Relaxed structures: I4/mmm In(101) on Pm-3m FeCo(110)

5 cells of In(101) on 4 of FeCo(110), with [1-3-1] along [001]; the film is strained by −1.4% and −3.7% in the plane and +4.2% along its normal. The learned potential PET-MAD placed the film on the substrate, for up to three pairs of terminations. DFT then relaxed up to 6 Å on each side of the interface, with the rest of the substrate held and the rest of the film rigid, and the same atoms of each slab alone.

The interface (Co24Fe24In25), relaxed in r2SCAN+rVV10:
73
Lattice="-5.6559 0 0 -2.8279 -7.9986 0 0 0 38.4" pbc="T T F"
Fe -5.656 -5.999 7.407
Fe -2.828 -5.999 7.407
Co -4.242 -3.999 7.407
Co -1.414 -3.999 7.407
Fe -5.656 -2 7.407
Fe -2.828 -2 7.407
Co -4.242 0 7.407
Co -1.414 0 7.407
Co -7.07 -5.999 9.407
Co -4.242 -5.999 9.407
Fe -5.656 -3.999 9.407
Fe -2.828 -3.999 9.407
Co -4.242 -2 9.407
Co -1.414 -2 9.407
Fe -2.828 0 9.407
Fe 0 0 9.407
Fe -5.656 -5.999 11.406
Fe -2.828 -5.999 11.406
Co -4.242 -3.999 11.406
Co -1.414 -3.999 11.406
Fe -5.656 -2 11.406
Fe -2.828 -2 11.406
Co -4.242 0 11.406
Co -1.414 0 11.406
Fe -8.482 -7.997 13.403
Fe -5.657 -7.996 13.405
Co -7.071 -5.994 13.386
Co -4.241 -5.995 13.397
Fe -5.657 -3.995 13.403
Fe -2.826 -3.994 13.404
Co -4.241 -1.995 13.4
Co -1.414 -1.998 13.398
Co -7.071 -7.995 15.409
Fe -5.679 -6.002 15.388
Fe -2.804 -5.999 15.39
Co -7.068 -4.003 15.413
Co -4.242 -3.994 15.388
Fe -5.658 -2.001 15.409
Fe -2.825 -2 15.41
Co -1.412 -0.011 15.392
Co -4.242 -6.004 17.207
Co -4.239 -1.964 17.31
Co -1.414 -2.035 17.337
Fe -5.613 -7.988 17.438
Fe -2.871 -7.989 17.447
Co -7.069 -5.993 17.382
Fe -5.599 -4.007 17.442
Fe -2.884 -4.008 17.439
In -7.067 -7.58 19.737
In -4.242 -5.912 19.728
In -7.064 -4.264 19.726
In -4.239 -2.769 19.791
In -1.409 -1.06 19.796
In -7.105 -7.498 22.678
In -4.279 -5.91 22.684
In -7.11 -4.321 22.669
In -4.267 -2.701 22.732
In -1.447 -1.126 22.735
In -3.142 -7.49 25.465
In -5.97 -5.89 25.465
In -3.142 -4.29 25.465
In -5.97 -2.691 25.465
In -3.142 -1.091 25.465
In -5.036 -7.48 28.236
In -2.208 -5.88 28.236
In -5.036 -4.28 28.236
In -2.208 -2.681 28.236
In -5.036 -1.081 28.236
In -6.925 -7.462 31.013
In -4.097 -5.862 31.013
In -6.925 -4.263 31.013
In -4.097 -2.663 31.013
In -1.269 -1.063 31.013

The strained slab of I4/mmm In(101) alone (In25), relaxed in r2SCAN+rVV10:
25
Lattice="-5.6559 0 0 -2.8279 -7.9986 0 0 0 25.6" pbc="T T F"
In -4.846 -7.396 7.312
In -7.673 -5.796 7.316
In -4.846 -4.196 7.313
In -2.02 -2.597 7.314
In -4.848 -0.996 7.313
In -6.814 -7.411 10.033
In -3.987 -5.811 10.032
In -6.814 -4.211 10.034
In -3.986 -2.612 10.033
In -1.158 -1.011 10.032
In -3.074 -7.45 12.792
In -5.902 -5.85 12.792
In -3.074 -4.251 12.792
In -5.902 -2.651 12.792
In -3.074 -1.051 12.792
In -4.968 -7.44 15.563
In -2.14 -5.84 15.563
In -4.968 -4.24 15.563
In -2.14 -2.641 15.563
In -4.968 -1.041 15.563
In -6.857 -7.422 18.341
In -4.029 -5.823 18.341
In -6.857 -4.223 18.341
In -4.029 -2.623 18.341
In -1.201 -1.023 18.341
